Relaxed surfaces of La2MgBi (Fm-3m)

Miller indices refer to the conventional cell with roughly a = 8.0 Å. A slab's termination, or an adsorbate's site, needn't be the most stable one. Unless it was free, the lattice is the bulk crystal's, which may come from another functional.

A (110) slab (6 Bi, 12 La and 6 Mg atoms), relaxed in r2SCAN:
24
Lattice="5.6496 0 0 0 7.9897 0 0 0 29.7639" pbc="T T F"
Mg 4.806 7.986 7.674
La 2.049 2.026 7.938
Bi 4.795 3.991 7.912
La 2.049 5.955 7.938
La 5.575 1.991 10.679
Mg 2.746 3.991 10.692
La 5.575 5.991 10.679
Bi 2.732 7.986 10.688
Bi 0.768 3.991 13.335
Mg 0.706 7.986 13.349
La 3.539 1.999 13.509
La 3.539 5.983 13.509
La 0.8 1.983 16.231
La 0.8 5.999 16.231
Mg 3.611 3.991 16.401
Bi 3.691 7.986 16.416
Bi 5.643 3.991 19.048
Mg 0.01 7.986 19.041
La 2.838 1.996 19.077
La 2.838 5.986 19.077
La 4.996 1.955 21.809
La 4.996 6.026 21.809
Bi 2.096 7.986 21.852
Mg 2.107 3.991 22.094

A (211) slab (7 Bi, 14 La and 7 Mg atoms), relaxed in r2SCAN:
28
Lattice="5.6496 0 0 0 13.8385 0 0 0 25.4253" pbc="T T F"
Mg 0 13.58 7.518
La 0 3.344 7.777
Bi 0 6.608 8.085
La 0 10.124 8.268
Bi 2.825 2.579 9.178
La 2.825 13.04 9.361
La 2.825 6.103 9.482
Mg 2.825 9.489 9.576
Mg 0 4.732 10.831
La 0 1.341 10.989
Bi 0 11.791 11.142
La 0 8.289 11.32
La 2.825 3.401 12.607
Mg 2.825 0 12.713
Bi 2.825 6.919 12.713
La 2.825 10.438 12.818
La 0 5.55 14.105
Bi 0 2.048 14.284
La 0 12.497 14.436
Mg 0 9.107 14.595
Mg 2.825 4.35 15.85
La 2.825 7.736 15.943
La 2.825 0.798 16.064
Bi 2.825 11.26 16.247
La 0 3.714 17.157
Bi 0 7.23 17.341
La 0 10.494 17.649
Mg 0 0.258 17.907
